Relaxed point defects in Li4SnSe4 (Pnma)

Each is one defect in a periodic cell, named by the atoms that it adds and removes. Nearby atoms may have rearranged, and its site needn't be the most stable one. Unless it was free, the lattice is the bulk crystal's, which may come from another functional.

As in place of one Se atom (AsLi32Se31Sn8, charge +1), loosely relaxed in r2SCAN+rVV10:
72
Lattice="0 8.2313 -6.6199 0 8.2313 6.6199 14.9049 0 0" pbc="T T T"
Li 2.569 8.22 -5.228
Se 12.429 8.336 -5.191
Se 8.458 6.11 -4.865
Li 10.004 8.099 -4.761
Se 5.055 8.254 -4.767
Sn 13.502 6.364 -4.154
Li 7.441 8.256 -3.399
Li 7.422 4.154 -3.269
Li 12.057 9.967 -3.134
Li 1.304 6.255 -2.51
Sn 1.079 10.442 -2.381
Li 12.406 3.998 -2.207
Li 4.823 4.164 -2.185
Li 4.812 8.244 -2.167
Li 4.762 12.332 -2.148
Se 10.059 12.316 -2.075
Se 10.04 8.235 -1.991
Se 9.914 4.15 -1.752
Se 6.515 10.288 -1.821
Se 13.911 2.073 -1.625
Se 6.238 6.196 -1.634
Se 13.655 6.205 -1.604
Se 2.335 8.359 -1.611
Se 6.238 14.36 -1.638
Se 2.43 4.259 -1.473
Se 13.838 14.392 -1.542
Se 2.359 12.389 -1.359
Se 13.727 10.265 -1.129
Sn 8.828 2.017 -0.973
Sn 8.931 10.301 -1.012
Li 8.765 6.255 -0.864
Li 12.283 12.475 -0.882
Li 8.795 14.276 -0.877
Li 12.214 8.055 -0.741
Li 0.069 4.358 -0.335
Li 0.111 8.138 -0.034
Li 14.777 0.146 0.051
Li 0.06 12.438 0.106
Li 6.101 2.042 0.714
Li 6.256 10.268 0.781
Sn 6.026 6.138 0.896
Li 2.776 8.461 0.944
Sn 6.051 14.379 0.89
Li 2.545 4.205 1.144
Li 2.655 12.394 1.211
Se 8.811 10.272 1.515
Se 8.664 2.001 1.558
Se 1.276 6.347 1.602
Se 0.988 14.487 1.581
As 0.617 2.424 1.682
Se 8.446 6.145 1.749
Se 1.31 10.333 1.712
Se 12.487 12.391 1.703
Se 13.362 3.5 1.767
Se 4.995 4.039 1.845
Li 9.944 4.113 1.842
Se 12.5 7.896 1.762
Se 5.073 12.27 1.847
Se 5.084 8.267 1.856
Li 10.025 8.157 2.18
Li 10.043 12.347 2.234
Li 13.73 10.174 2.309
Sn 13.897 5.931 2.564
Li 7.395 4.044 3.214
Li 7.432 8.145 3.363
Sn 1.445 10.345 4.235
Li 1.538 6.326 4.275
Li 4.811 8.187 4.465
Li 12.395 8.234 4.631
Se 9.848 8.146 4.756
Se 6.438 10.287 4.767
Se 2.482 8.381 5.399

As in place of one Se atom (AsLi32Se31Sn8, charge +3), relaxed in r2SCAN+rVV10:
72
Lattice="0 8.2313 -6.6199 0 8.2313 6.6199 14.9049 0 0" pbc="T T T"
Li 2.807 8.146 -5.445
Li 9.949 8.146 -4.969
Se 12.994 8.662 -4.963
Se 8.478 6.122 -4.862
As 14.762 10.338 -4.843
Se 5.132 8.291 -4.743
Sn 13.854 6.387 -4.02
Li 7.472 8.267 -3.37
Li 7.439 12.306 -3.333
Li 7.448 4.187 -3.237
Li 11.634 10.293 -2.867
Li 1.584 6.135 -2.493
Li 4.87 4.129 -2.179
Li 12.384 4.08 -2.166
Sn 0.788 10.302 -2.248
Li 4.811 8.271 -2.142
Se 10.016 8.254 -2.065
Li 4.791 12.275 -2.128
Se 9.997 12.312 -2.04
Se 9.922 4.192 -1.755
Se 6.507 10.274 -1.769
Se 13.91 2.092 -1.679
Se 6.215 6.198 -1.619
Se 2.244 8.335 -1.587
Se 2.233 12.273 -1.571
Se 6.202 14.353 -1.625
Se 13.764 6.222 -1.525
Se 13.759 14.406 -1.518
Se 2.474 4.094 -1.383
Sn 8.856 2.058 -0.957
Sn 8.909 10.268 -0.957
Li 8.76 6.29 -0.866
Se 13.508 10.301 -0.937
Li 8.74 14.272 -0.865
Li 12.143 8.005 -0.794
Li 12.148 12.604 -0.813
Li 0.081 4.284 -0.421
Li 0.042 8.112 0.086
Li 0.038 12.513 0.069
Li 6.173 2.049 0.703
Li 6.28 10.267 0.847
Sn 6.07 6.161 0.902
Sn 6.072 14.385 0.899
Li 2.763 8.361 0.967
Li 2.756 12.198 0.984
Li 2.807 4.175 1.133
Se 1.196 6.109 1.545
Se 8.71 2.053 1.572
Se 8.88 10.273 1.562
Se 1.228 14.436 1.57
Se 12.494 7.93 1.735
Se 1.281 10.275 1.657
Se 12.498 12.697 1.719
Se 12.923 3.697 1.775
Li 9.936 4.177 1.793
Se 8.478 6.206 1.763
Se 5.119 4.031 1.885
Se 5.063 8.259 1.862
Se 5.071 12.284 1.852
Li 13.676 10.316 2.158
Li 10.027 8.157 2.3
Li 10.03 12.397 2.259
Sn 13.832 5.993 2.608
Li 7.423 8.126 3.393
Li 1.602 6.237 4.108
Sn 1.441 10.297 4.159
Li 4.852 8.2 4.462
Li 12.392 8.322 4.457
Se 6.482 10.277 4.751
Se 9.94 8.137 4.92
Se 2.453 8.277 5.27
Li 0.05 8.104 6.221

As in place of one Se atom (AsLi32Se31Sn8, charge +2, atomic moments summing to 0.5 μB), relaxed in r2SCAN+rVV10:
72
Lattice="0 8.2313 -6.6199 0 8.2313 6.6199 14.9049 0 0" pbc="T T T"
Li 2.746 8.087 -5.347
Se 12.703 8.508 -5.074
Li 10.097 8.127 -4.98
Se 8.508 6.129 -4.87
Se 5.132 8.278 -4.758
Sn 13.623 6.394 -4.098
Li 7.523 8.276 -3.404
Li 7.445 4.184 -3.239
Li 11.801 10.142 -2.983
Li 1.396 6.186 -2.491
Sn 0.918 10.401 -2.317
Li 12.39 4.035 -2.193
Li 4.847 4.152 -2.172
Li 4.829 8.261 -2.164
Li 4.788 12.306 -2.128
Se 10.04 12.289 -2.057
Se 10.018 8.242 -2.012
Se 9.912 4.179 -1.755
Se 6.513 10.284 -1.792
Se 13.914 2.085 -1.643
Se 6.227 6.199 -1.615
Se 13.706 6.208 -1.57
Se 2.289 8.355 -1.632
Se 6.236 14.357 -1.63
Se 2.306 12.349 -1.458
Se 13.784 14.403 -1.539
Se 2.449 4.17 -1.409
Sn 8.841 2.043 -0.964
Sn 8.921 10.275 -0.964
Se 13.621 10.285 -1.026
Li 8.785 14.26 -0.88
Li 8.761 6.276 -0.85
Li 12.179 8.027 -0.776
Li 12.215 12.533 -0.836
Li 0.058 4.322 -0.385
Li 0.076 8.122 -0.021
Li 0.047 12.477 0.097
Li 6.161 2.057 0.72
Li 6.254 10.268 0.818
Sn 6.043 6.147 0.904
Li 2.769 8.394 0.941
Sn 6.101 14.383 0.894
Li 2.708 12.31 1.11
Li 2.651 4.13 1.156
Se 8.722 2.02 1.568
Se 1.228 6.214 1.566
Se 8.823 10.274 1.556
Se 1.076 14.452 1.589
As 0.212 2.342 1.727
Se 12.481 7.952 1.746
Se 1.316 10.295 1.689
Se 12.489 12.512 1.717
Se 13.086 3.641 1.795
Li 9.962 4.148 1.812
Se 8.452 6.167 1.768
Se 5.048 4.029 1.871
Se 5.065 8.259 1.87
Se 5.085 12.292 1.857
Li 10.009 8.16 2.241
Li 13.722 10.257 2.222
Li 10.037 12.364 2.244
Sn 13.837 6.002 2.579
Li 7.432 4.048 3.254
Li 7.418 8.134 3.392
Li 1.538 6.277 4.19
Sn 1.44 10.32 4.197
Li 4.822 8.185 4.481
Li 12.387 8.299 4.534
Se 9.891 8.141 4.838
Se 6.453 10.284 4.77
Se 2.443 8.317 5.347
Li 14.856 8.168 6.402
